Relaxed structures: amorphous SiO2/HfO2 with an oxide layer of 50% Nb and 50% Pm

Each slab has the added oxide between SiO2 below and HfO2 above. Learned potentials melted, quenched and relaxed it. DFT then relaxed only its middle, for up to 12 steps.

A slab (Hf24Nb4O112Pm4Si24), relaxed in r2SCAN:
168
Lattice="10.5 0 0 0 10.5 0 0 0 30" pbc="T T F"
O 7.487 4.775 5.451
O 4.785 4.361 5.561
O 6.222 2.207 5.723
O 2.153 3.563 5.92
O 9.976 4.324 5.885
O 9.567 6.902 5.917
Si 6.265 3.812 6.01
O 1.538 8.068 6.137
O 0.274 1.742 6.21
Si 8.825 5.439 6.214
O 9.984 9.557 6.306
O 6.051 10.086 6.284
O 8.296 1.01 6.377
Si 3.409 4.463 6.444
Si 0.625 3.317 6.455
O 2.889 5.972 6.465
O 4.306 8.141 6.54
Si 6.728 1.001 6.707
Si 10.488 8.053 6.654
Si 9.77 0.587 6.798
Si 2.859 7.511 6.905
Si 5.507 8.925 7.287
O 6.395 3.799 7.63
O 8.242 5.737 7.701
O 6.797 7.999 7.725
O 0.604 3.731 8.009
O 3.838 4.085 7.978
O 6.477 1.127 8.335
O 0.049 7.833 8.306
O 9.853 0.628 8.405
Si 7.15 6.618 8.518
O 2.609 7.785 8.489
Si 5.287 4.387 8.639
O 4.895 9.647 8.605
O 5.663 5.964 8.706
Si 1.306 8.402 9.19
O 1.418 10.018 9.3
Si 5.54 0.362 9.429
Si 0.455 3.776 9.604
Si 0.342 0.701 9.663
O 4.21 1.048 10.045
O 0.871 2.232 9.952
O 9.42 4.17 10.008
O 7.844 6.423 10.036
O 5.334 3.789 10.125
O 1.356 4.953 10.335
O 1.176 7.726 10.621
O 6.449 10.363 10.682
Si 8.733 5.351 10.908
O 10.143 0.326 11.08
Si 1.019 6.272 11.274
Si 3.599 1.143 11.552
Si 4.853 3.768 11.693
O 9.951 6.122 11.689
O 2.106 0.617 11.821
O 3.629 2.714 11.845
O 7.947 4.645 12.143
Si 5.923 9.807 12.116
O 5.765 8.239 12.243
O 4.652 5.2 12.344
Si 0.582 0.713 12.356
O 4.526 0.158 12.493
O 6.026 2.962 12.514
O 1.967 6.483 12.57
O 0.193 2.11 13.048
Si 7.237 3.686 13.267
O 6.775 10.312 13.438
O 2.298 4.082 13.472
O 0.386 10.011 13.452
Pm 5.505 6.668 13.81
O 8.028 2.416 13.942
Si 2.281 5.626 13.887
Hf 0.95 3.212 14.53
O 6.901 4.692 14.501
O 0.953 5.66 14.895
O 3.412 6.071 14.955
Nb 5.636 10.165 14.968
O 1.962 1.589 15.054
O 4.805 8.597 15.107
Nb 0.073 9.945 15.281
Si 8.661 2.41 15.425
O 9.647 3.696 15.481
O 9.674 8.422 15.459
Pm 9.251 6.168 15.69
O 7.041 7.016 15.665
O 9.459 1.007 15.809
O 4.232 0.527 15.927
O 1.593 9.646 16.207
O 4.628 3.214 16.325
O 6.945 10.021 16.256
Nb 3.136 2.19 16.444
O 1.974 3.74 16.371
O 7.584 2.468 16.639
Nb 2.076 5.818 16.829
Pm 6.32 4.569 16.872
O 2.86 7.47 17.298
Hf 3.332 9.413 17.308
O 0.389 6.139 17.419
Hf 6.896 7.936 17.452
Hf 7.783 0.733 17.8
O 8.284 6.251 17.773
O 5.562 6.403 17.945
O 2.78 1.183 17.999
O 5.232 9.149 18.055
O 8.431 9.321 18.146
O 2.665 5.068 18.453
O 6.227 1.039 18.95
O 9.461 4.01 19.044
O 9.311 1.034 19.064
O 5.999 4.08 19.142
O 2.462 9.443 19.063
Hf 9.33 5.943 19.483
O 7.008 7.777 19.591
O 10.279 7.749 19.803
Hf 5.801 6.099 19.914
Hf 2.431 0.803 20.011
Hf 9.403 9.524 20.027
Hf 5.76 9.342 20.096
O 1.134 2.454 20.174
O 3.739 2.496 20.205
Hf 2.421 4.034 20.168
Pm 2.286 7.442 20.195
Hf 5.847 2.532 20.299
Hf 9.537 2.626 20.342
O 4.543 7.729 20.353
O 0.824 5.368 20.625
O 4.215 0.056 20.726
O 4.008 5.266 20.719
O 7.722 5.558 20.665
O 7.612 10.102 20.741
O 0.631 10.428 20.699
O 7.683 2.392 20.902
O 2.409 3.86 22.303
O 5.912 3.857 22.301
O 9.406 3.859 22.3
O 2.413 9.11 22.307
O 5.907 9.108 22.3
O 9.408 9.108 22.303
O 2.409 1.137 22.499
O 5.907 1.136 22.5
O 9.409 1.135 22.497
O 2.41 6.388 22.497
O 5.91 6.385 22.495
O 9.41 6.387 22.497
Hf 0.659 0.024 22.788
Hf 4.158 0.023 22.789
Hf 7.657 0.023 22.785
Hf 0.658 5.275 22.785
Hf 4.159 5.273 22.783
Hf 7.658 5.273 22.784
Hf 2.409 2.61 23.887
Hf 5.908 2.611 23.888
Hf 9.408 2.611 23.885
Hf 2.411 7.859 23.889
Hf 5.91 7.86 23.885
Hf 9.409 7.86 23.888
O 0.658 1.466 24.312
O 4.157 1.464 24.314
O 7.659 1.465 24.31
O 0.656 3.907 24.258
O 4.16 3.905 24.259
O 7.659 3.907 24.261
O 0.66 6.714 24.312
O 4.16 6.712 24.31
O 7.66 6.714 24.309
O 0.658 9.156 24.263
O 4.162 9.155 24.265
O 7.656 9.156 24.26

A slab (Hf24Nb4O112Pm4Si24), relaxed in r2SCAN:
168
Lattice="10.5 0 0 0 10.5 0 0 0 30" pbc="T T F"
O 8.751 1.072 5.428
O 0.899 1.515 5.544
O 9.747 3.645 5.635
O 7.981 8.925 5.705
O 6.188 0.344 5.905
O 9.071 6.394 5.911
O 3.649 1.097 5.959
Si 9.928 2.061 6.015
Si 7.746 10.481 6.145
O 7.373 4.471 6.284
Si 8.949 4.845 6.417
Si 2.13 1.106 6.543
Si 8.864 7.868 6.586
O 10.311 8.581 6.665
Si 5.07 1.144 6.758
O 5.533 2.681 6.924
O 1.906 10.106 7.119
Si 6.373 3.944 7.434
O 9.815 1.931 7.644
O 2.064 2.247 7.676
O 8.029 0.079 7.75
O 5.334 5.141 7.775
Si 0.784 9.171 7.803
O 9.45 4.824 7.973
O 8.181 7.773 8.071
O 4.922 0.519 8.258
O 1.421 7.861 8.488
Si 9.256 0.728 8.583
O 7.304 3.575 8.728
O 10.433 10.126 8.815
O 3.167 4.187 8.925
Si 4.35 5.271 9.044
Si 2.384 2.801 9.139
O 3.718 6.763 9.123
Si 8.491 4.599 9.283
Si 2.669 7.901 9.482
O 3.245 9.414 9.504
Si 4.119 0.286 9.622
Si 7.662 7.505 9.57
O 7.656 5.906 9.714
O 3.25 1.623 9.903
O 8.804 1.257 10.014
O 6.186 8.115 9.962
O 1.129 3.055 10.111
O 5.099 4.967 10.456
O 9.415 4.268 10.576
O 8.726 8.154 10.589
O 5.179 10.466 10.8
O 2.058 7.578 10.938
Si 0.206 3.594 11.321
Si 5.657 8.978 11.262
Si 8.93 1.139 11.617
O 4.353 8.331 12.037
O 10.017 2.295 12.093
Si 5.298 4.904 12.064
Si 8.499 8.708 12.103
O 9.313 10.138 12.106
O 7.447 1.403 12.203
O 1.105 4.582 12.32
Si 2.747 8.154 12.258
O 6.908 9.107 12.254
O 6.054 3.543 12.521
O 6.306 6.094 12.538
O 3.779 4.856 12.701
O 1.996 9.498 12.73
O 8.846 7.585 13.193
Si 6.596 2.237 13.284
Si 2.315 5.269 13.276
O 2.497 6.979 13.367
Si 1.648 10.417 14.032
O 0.175 0.571 14.142
O 2.808 1.023 14.113
O 5.449 1.594 14.192
Nb 7.319 6.474 14.204
O 7.826 2.562 14.398
O 2.057 5.082 14.845
O 6.831 8.099 14.826
O 5.946 5.505 15.081
Nb 9.478 1.74 15.153
O 0.176 3.02 15.19
O 8.595 5.426 15.262
O 1.671 9.347 15.295
Nb 3.981 1.249 15.649
Pm 3.397 7.65 15.766
O 4.445 9.993 15.962
Pm 6.9 3.885 16.244
Pm 0.26 5.082 16.247
O 9.16 10.431 16.158
Hf 0.009 8.954 16.5
Pm 6.726 9.423 16.541
O 2.504 1.763 16.69
O 5.291 2.201 16.774
O 8.776 2.49 16.841
O 1.406 7.214 16.805
O 5.276 7.615 16.941
O 8.969 7.775 17.062
O 0.587 3.854 18.196
O 0.539 9.18 18.329
O 7.024 0.739 18.555
O 3.626 3.409 18.596
O 6.95 3.377 18.558
O 7.12 6.048 18.582
O 3.424 8.612 18.571
O 0.029 1.22 18.724
Hf 1.92 2.216 18.677
O 3.457 6.123 18.665
O 6.977 8.556 18.677
O 3.619 0.857 18.782
Hf 8.663 2.053 18.811
O 10.373 6.348 18.759
Hf 5.229 2.148 18.926
Nb 8.599 7.285 18.923
Hf 1.785 7.429 18.943
Hf 5.13 7.403 18.897
O 8.915 3.598 20.114
Hf 0.159 4.717 20.073
O 8.945 8.78 20.096
Hf 0.126 10.178 20.126
Hf 3.541 4.704 20.151
Hf 7.023 4.706 20.169
Hf 3.475 9.954 20.172
Hf 6.997 9.987 20.186
O 1.804 3.541 20.377
O 5.304 3.567 20.448
O 5.226 8.855 20.374
O 1.713 8.819 20.47
O 8.741 0.798 20.573
O 1.8 0.875 20.554
O 5.409 0.864 20.614
O 1.765 6.096 20.575
O 5.338 6.079 20.556
O 8.682 6.119 20.604
O 0.052 4.958 22.273
O 3.544 4.951 22.271
O 7.045 4.952 22.269
O 0.044 10.208 22.268
O 3.546 10.203 22.266
O 7.05 10.201 22.267
O 0.047 2.236 22.459
O 3.547 2.229 22.463
O 7.049 2.228 22.462
O 0.049 7.484 22.462
O 3.547 7.478 22.465
O 7.049 7.478 22.463
Hf 1.795 1.117 22.749
Hf 5.296 1.115 22.75
Hf 8.799 1.116 22.752
Hf 1.797 6.365 22.757
Hf 5.297 6.365 22.754
Hf 8.799 6.367 22.753
Hf 0.048 3.702 23.854
Hf 3.546 3.7 23.854
Hf 7.048 3.7 23.852
Hf 0.048 8.954 23.852
Hf 3.548 8.951 23.851
Hf 7.049 8.951 23.852
O 1.797 4.995 24.233
O 5.296 4.993 24.227
O 8.795 4.994 24.224
O 1.796 10.246 24.221
O 5.297 10.244 24.223
O 8.796 10.244 24.227
O 1.795 2.552 24.278
O 5.298 2.552 24.277
O 8.799 2.553 24.28
O 1.797 7.805 24.281
O 5.298 7.803 24.277
O 8.799 7.803 24.28

A slab (Hf24Nb4O112Pm4Si24), relaxed in r2SCAN:
168
Lattice="10.5 0 0 0 10.5 0 0 0 30" pbc="T T F"
O 8.5 3.417 5.035
O 6.526 1.433 5.554
Si 7.221 2.867 5.955
O 3.839 0.305 6.123
O 5.876 3.805 6.168
Si 9.366 3.855 6.425
Si 5.399 0.698 6.52
O 0.466 3.497 6.645
O 9.153 5.465 6.577
O 6.089 9.77 6.788
O 1.533 9.385 6.974
Si 2.679 0.043 7.271
O 8.234 2.994 7.307
O 3.312 3.668 7.268
O 7.688 7.738 7.365
O 1.906 1.447 7.503
Si 4.943 3.433 7.478
Si 1.785 3.06 7.57
O 5.182 1.82 7.71
Si 8.811 6.591 7.698
O 10.291 7.312 7.89
Si 6.584 8.789 7.955
Si 1.046 8.331 8.153
O 2.461 7.602 8.597
O 5.242 8.067 8.578
O 3.459 9.999 8.617
O 5.672 4.279 8.658
O 8.081 5.749 8.896
O 7.314 9.8 9.004
O 1.367 3.552 9.066
Si 3.756 8.474 9.149
O 0.505 9.265 9.367
Si 6.861 4.878 9.573
O 7.478 3.631 10.393
Si 7.689 10.233 10.533
Si 1.387 3.956 10.614
O 6.112 5.841 10.626
O 3.78 8.351 10.758
O 8.243 1.239 10.853
O 10.28 4.131 10.87
Si 10.439 8.947 10.852
O 8.841 9.169 10.955
O 1.981 5.395 11.149
O 0.266 7.41 11.292
O 2.3 2.849 11.402
O 6.333 10.237 11.403
Si 7.662 2.571 11.59
O 3.598 0.41 11.763
O 0.697 9.977 11.822
O 8.334 5.909 11.973
Si 9.393 4.693 12.128
Si 6.712 6.303 12.059
Nb 4.859 9.259 12.076
Si 1.136 6.358 12.159
O 6.226 7.817 12.261
Si 2.893 1.683 12.385
O 6.321 2.347 12.463
O 8.716 3.302 12.652
O 0.145 5.307 13.043
O 2.02 7.132 13.25
Si 0.604 0.038 13.329
O 1.473 1.462 13.301
O 6.144 5.396 13.254
O 3.899 2.269 13.56
O 4.432 9.295 13.792
O 9.615 0.118 13.851
Si 5.543 2.219 13.895
O 1.627 9.64 14.238
Si 1.716 8.035 14.582
O 5.993 0.881 14.675
Si 6.295 5.029 14.826
O 5.777 3.477 14.883
Pm 1.215 3.293 14.981
O 7.914 4.963 15.16
O 0.323 7.62 15.263
Pm 8.127 0.205 15.487
O 2.947 7.968 15.58
O 5.525 6.015 15.787
Pm 3.716 10.318 15.79
O 9.898 1.734 16
O 2.898 4.343 16.084
O 2.265 1.823 16.311
O 10.196 4.193 16.386
Si 8.799 5.055 16.506
O 4.751 1.652 17.148
O 8.947 6.514 17.094
Pm 3.828 6.607 17.063
O 8.842 9.326 17.149
Hf 0.008 7.845 17.211
Nb 3.497 2.935 17.281
O 4.73 9.221 17.424
O 1.303 9.421 17.491
Nb 9.424 2.394 17.625
O 8.167 4.056 17.688
O 7.933 1.266 17.762
O 1.397 6.402 17.837
O 4.732 4.437 18.037
O 10.271 0.985 18.904
O 2.553 3.259 19.011
Hf 8.524 10.043 19.015
O 3.043 0.689 19.2
O 10.167 3.508 19.212
O 6.604 6.158 19.304
O 10.095 8.714 19.306
Hf 4.689 9.903 19.27
Hf 1.331 5.094 19.398
O 3.092 8.602 19.363
O 6.704 9.219 19.364
Hf 1.428 9.961 19.379
O 3.327 5.837 19.507
O 9.994 5.994 19.494
O 6.631 3.617 19.677
Hf 8.321 4.923 19.716
Nb 5.125 4.939 19.797
O 5.064 1.142 20.526
O 8.33 1.107 20.559
Hf 2.998 2.159 20.723
Hf 10.208 2.217 20.825
Hf 6.685 7.693 20.836
Hf 6.692 2.142 20.942
Hf 3.145 7.383 20.924
Hf 10.079 7.464 20.924
O 1.319 1.028 20.999
O 1.381 6.324 21.027
O 4.637 3.647 21.23
O 5 6.384 21.188
O 8.261 6.375 21.181
O 4.867 8.898 21.225
O 1.367 3.583 21.251
O 8.529 3.617 21.323
O 1.343 8.841 21.266
O 8.42 8.895 21.283
O 3.122 7.736 22.945
O 6.622 7.74 22.949
O 3.12 2.485 22.954
O 6.617 2.488 22.957
O 10.123 2.492 22.952
O 10.121 7.742 22.953
O 3.121 5.01 23.141
O 6.623 5.015 23.144
O 3.123 10.263 23.147
O 6.624 10.268 23.142
O 10.123 10.268 23.139
O 10.12 5.019 23.15
Hf 1.368 3.9 23.436
Hf 4.871 3.896 23.435
Hf 8.372 3.902 23.438
Hf 4.873 9.15 23.431
Hf 1.372 9.15 23.431
Hf 8.373 9.151 23.432
Hf 3.122 1.234 24.538
Hf 6.623 1.233 24.537
Hf 10.123 1.235 24.534
Hf 3.123 6.484 24.529
Hf 6.623 6.486 24.532
Hf 10.122 6.489 24.538
O 1.368 2.527 24.91
O 4.868 2.529 24.914
O 8.374 2.527 24.908
O 1.374 7.779 24.904
O 4.871 7.778 24.903
O 8.371 7.781 24.905
O 1.371 0.085 24.96
O 4.875 0.087 24.959
O 8.373 0.085 24.96
O 1.374 5.338 24.961
O 4.872 5.337 24.955
O 8.37 5.339 24.966

A slab (Hf24Nb4O112Pm4Si24), relaxed in r2SCAN:
168
Lattice="10.5 0 0 0 10.5 0 0 0 29" pbc="T T F"
O 1.021 2.878 5.049
O 8.848 3.365 5.028
O 9.662 0.844 5.179
O 3.728 3.622 5.214
O 1.872 5.429 5.235
O 8.934 8.699 5.176
O 8.555 5.945 5.258
O 5.6 1.878 5.517
O 6.349 4.383 5.51
Si 10.038 2.383 5.568
Si 2.183 3.877 5.644
Si 7.954 4.515 5.775
O 3.03 7.819 5.863
Si 8.817 10.15 5.911
Si 5.149 3.364 5.962
Si 9.135 7.288 5.977
O 4.617 9.996 6.031
O 7.244 10.468 6.027
Si 1.817 6.752 6.191
O 0.26 7.228 6.155
Si 5.798 0.552 6.407
Si 4.233 8.568 6.697
O 5.679 7.827 6.893
O 10.024 2.492 7.196
O 2.139 3.711 7.265
O 8.223 7.359 7.336
O 8.171 4.303 7.39
O 9.385 9.998 7.412
O 4.959 3.397 7.59
O 2.187 6.271 7.702
O 5.723 0.973 7.989
Si 9.48 3.697 8.138
Si 6.803 7.678 8.062
O 0.044 4.913 8.241
O 3.749 8.803 8.212
O 1.15 9.013 8.209
Si 1.66 4.864 8.297
Si 10.202 9.527 8.693
Si 5.317 2.353 8.79
O 6.797 9.096 8.89
O 6.417 6.488 9.141
Si 2.487 9.188 9.12
O 2.55 0.264 9.492
O 9.56 8.279 9.498
O 9.165 3.086 9.565
O 6.593 2.661 9.743
O 2.294 4.606 9.736
O 10.438 0.24 9.759
O 4.032 2.487 9.768
Si 1.324 0.765 10.444
O 1.41 2.365 10.415
Si 2.781 3.237 10.457
Si 6.442 9.257 10.465
Si 7.968 2.754 10.573
Si 5.637 6.527 10.576
O 2.283 8.48 10.56
O 5.263 8.105 10.809
O 4.378 5.632 10.88
Si 9.209 7.982 11.039
O 9.165 6.373 11.326
O 7.72 8.576 11.254
O 5.96 10.412 11.42
O 8.419 1.466 11.453
O 7.9 3.995 11.604
O 6.618 6.248 11.871
O 1.525 0.267 11.979
O 3.032 3.547 12.026
Si 8.038 5.506 12.088
O 10.225 8.698 12.052
Nb 1.641 8.749 12.417
O 1.83 6.856 12.496
Hf 3.303 5.633 12.626
Pm 5.703 8.761 13.189
Nb 8.421 0.872 13.275
O 3.4 9.192 13.268
O 7.856 9.717 13.606
O 8.306 5.484 13.678
O 4.419 6.718 13.932
O 7.11 2.018 13.983
Pm 2.404 2.457 14.035
O 10.007 1.047 14.21
O 2.679 4.619 14.244
O 1.172 8.806 14.396
O 4.502 2.234 14.511
O 6.093 4.318 14.792
Si 5.973 2.645 14.933
Si 7.573 5.1 15.054
Hf 3.058 8.855 15.263
O 5.05 9.579 15.346
Pm 4.074 5.314 15.824
O 7.369 6.522 15.843
O 8.34 3.998 15.9
Pm 10.135 9.863 15.858
O 7.971 10.282 16.137
O 2.2 10.338 16.286
O 2.516 3.242 16.433
O 2.762 7.162 16.36
O 6.273 2.156 16.489
Hf 6.249 10.395 16.747
O 5.956 5.198 17.543
O 6.343 8.476 17.619
Hf 7.648 3.389 17.692
Nb 7.486 6.93 17.748
O 9.039 8.027 17.655
O 8.9 1.929 17.795
O 3.776 1.569 18.032
O 3.823 8.862 17.993
O 0.204 10.297 18.061
Nb 2.478 3.263 18.245
O 3.384 5.157 18.166
O 8.489 5.231 18.192
Hf 2.362 10.456 18.314
Hf 2.551 7.149 18.389
O 0.842 4.031 18.587
O 0.699 6.632 18.782
O 6.141 0.12 18.861
O 1.51 1.68 19.099
O 6.252 3.276 19.27
O 1.674 8.795 19.312
Hf 9.987 1.493 19.352
Hf 5.128 5.123 19.379
O 6.356 6.854 19.45
Hf 10.152 8.594 19.367
Hf 5.217 8.724 19.426
Hf 9.979 5.188 19.527
Hf 5.039 1.647 19.57
O 3.757 3.399 19.947
O 3.879 6.959 19.936
O 9.119 3.33 19.997
O 9.113 10.302 20.023
O 3.847 10.391 20.048
O 9.033 6.97 20.061
O 5.024 1.64 21.647
O 10.271 1.637 21.627
O 5.021 5.138 21.646
O 10.271 5.132 21.631
O 5.024 8.634 21.645
O 10.271 8.638 21.629
O 2.495 1.636 21.834
O 7.742 1.633 21.831
O 2.497 5.132 21.837
O 7.742 5.135 21.824
O 2.498 8.637 21.836
O 7.743 8.633 21.821
Hf 3.614 3.384 22.132
Hf 8.86 3.384 22.109
Hf 3.614 6.886 22.129
Hf 8.862 6.884 22.109
Hf 3.612 10.387 22.128
Hf 8.86 10.383 22.108
Hf 1.019 1.634 23.217
Hf 6.278 1.632 23.228
Hf 1.023 5.131 23.219
Hf 6.279 5.133 23.226
Hf 1.023 8.635 23.216
Hf 6.28 8.631 23.224
O 4.984 3.388 23.605
O 7.427 3.385 23.642
O 10.229 3.383 23.584
O 2.169 6.884 23.646
O 4.983 6.885 23.605
O 7.427 6.884 23.64
O 10.23 6.885 23.583
O 2.168 10.384 23.649
O 4.983 10.387 23.6
O 7.426 10.378 23.642
O 10.227 10.389 23.582
O 2.171 3.381 23.653

A slab (Hf24Nb4O112Pm4Si24), relaxed in r2SCAN:
168
Lattice="10.5 0 0 0 10.5 0 0 0 30" pbc="T T F"
O 0.058 4.29 5.332
O 0.013 8.662 5.324
O 9.067 2.102 5.44
O 8.322 10.027 5.402
O 1.52 6.485 5.574
O 8.272 7.332 5.597
O 6.614 1.457 5.721
O 2.605 4.09 5.697
O 2.578 8.879 5.663
O 8.034 4.657 5.794
Si 9.26 3.594 6.001
Si 9.034 8.709 5.973
Si 8.101 0.973 6.076
Si 1.323 4.971 6.071
Si 1.286 8.006 6.052
O 4.821 10.1 6.087
O 4.25 2.17 6.181
O 4.728 7.453 6.218
O 4.949 4.838 6.519
Si 3.943 8.838 6.514
Si 5.319 1.043 6.577
Si 3.852 3.66 6.609
Si 8.076 6.075 6.601
Si 5.199 6.271 7.224
O 6.773 6.34 7.485
O 9.481 3.463 7.618
O 9.126 8.83 7.598
O 8.233 0.871 7.699
O 1.112 4.947 7.699
O 9.29 6.03 7.682
O 1.049 8.034 7.665
O 3.565 8.89 8.093
O 5.707 0.946 8.167
O 3.523 3.583 8.169
Si 10.117 4.784 8.322
Si 10.39 8.672 8.6
O 4.507 6.543 8.671
Si 7.152 0.854 8.918
O 1.491 1.993 8.946
O 0.329 10.143 9.108
Si 3.517 7.688 9.278
Si 2.786 2.893 9.409
O 2.147 6.815 9.648
O 7.193 10.031 9.818
Si 0.666 0.974 9.92
O 10.491 5.029 9.883
O 9.912 7.839 9.879
O 7.377 2.121 9.955
O 2.429 4.19 10.264
Si 1.523 5.497 10.371
O 9.879 1.77 10.478
O 3.659 1.962 10.459
O 7.782 6.299 10.649
O 4.052 8.25 10.66
Si 8.884 7.364 11.054
O 1.587 0.621 11.207
Si 8.47 2.031 11.209
Si 7.239 9.897 11.436
Pm 6.625 4.769 11.717
Si 2.848 1.463 11.799
O 8.16 8.641 11.75
O 1.572 5.716 11.979
O 8.062 0.7 12.072
O 8.336 3.341 12.115
O 9.821 6.869 12.266
O 5.888 9.933 12.268
O 2.363 2.764 12.62
Pm 4.107 8.504 12.798
O 3.467 0.458 12.929
Si 0.785 6.784 12.899
O 5.286 3.273 12.953
O 1.688 8.139 13.06
O 5.173 5.816 13.368
O 10.465 3.397 13.821
O 7.686 5.356 13.904
Si 4.884 4.303 14.083
O 6.093 8.198 14.178
Nb 1.747 3.302 14.347
Pm 6.772 0.233 14.436
Nb 8.69 3.774 14.459
O 0.655 6.411 14.459
Si 3.352 0.51 14.632
O 3.314 4.53 14.554
O 7.889 2.206 14.68
O 2.847 9.518 14.942
O 2.199 1.614 15.037
Nb 6.379 6.589 14.967
O 4.801 0.856 15.163
Hf 1.198 8.266 15.195
O 5.769 4.238 15.463
O 9.933 8.989 15.582
O 1.346 4.231 15.985
O 4.838 6.578 16.094
O 9.264 4.125 16.183
O 7.458 7.223 16.364
O 7.235 10.004 16.497
Hf 3.015 5.481 16.622
O 1.985 7.265 16.666
Hf 8.697 8.734 17.151
O 3.632 3.654 17.254
Hf 5.746 3.537 17.617
Nb 0.15 4.128 17.659
O 7.064 2.127 17.938
O 6.761 5.131 17.987
Hf 5.834 7.098 18.108
O 1.411 5.383 18.219
O 10.375 8.384 18.22
Hf 6.39 0.265 18.31
O 0.874 2.541 18.284
O 3.86 6.273 18.345
O 4.419 1.089 18.353
O 5.319 8.968 18.372
O 8.43 10.173 18.769
O 9.361 4.433 18.942
Hf 1.53 7.415 18.946
O 7.929 7.519 18.877
O 2.643 8.963 18.896
Hf 3.035 2.494 19.032
O 4.769 3.604 19.459
Pm 9.378 1.646 19.711
Hf 7.872 5.612 19.877
Hf 3.935 10.017 19.876
O 5.856 6.369 19.98
Hf 3.893 5.384 20.179
Hf 9.418 8.816 20.164
O 5.979 0.142 20.282
O 2.64 1.024 20.297
O 2.434 3.867 20.451
O 0.098 7.277 20.475
O 0.111 10.299 20.472
O 7.245 3.9 20.597
O 2.489 6.68 20.721
O 8.164 1.293 21.492
O 0.159 1.966 21.631
O 3.172 9.468 21.683
O 10.434 5.058 21.849
O 8.169 6.16 21.863
O 8.341 8.991 21.919
O 4.752 5.374 21.979
O 5.657 8.748 22.061
Hf 1.26 3.543 22.225
Hf 6.244 3.856 22.246
Hf 6.686 0.094 22.328
Hf 1.545 0.198 22.26
O 5.549 1.934 22.401
Hf 1.152 6.805 22.482
O 0.694 8.774 22.597
O 2.572 2.094 22.752
Hf 6.823 7.277 23.008
Hf 9.243 1.779 23.171
O 2.188 5 23.231
O 7.877 3.274 23.292
Hf 9.032 5.087 23.388
Hf 4.031 8.914 23.463
Hf 9.416 9.058 23.629
O 6.754 5.35 23.694
O 2.735 7.327 23.689
O 8.066 0.235 23.836
O 0.064 0.329 23.781
Hf 4.159 1.684 23.834
O 10.34 3.467 23.814
Hf 4.042 5.587 23.794
O 10.115 6.747 23.874
O 2.837 10.476 23.993
O 5.35 10.495 23.954
O 5.12 7.3 24.227
O 4.489 3.635 24.308
O 7.882 8.036 24.401
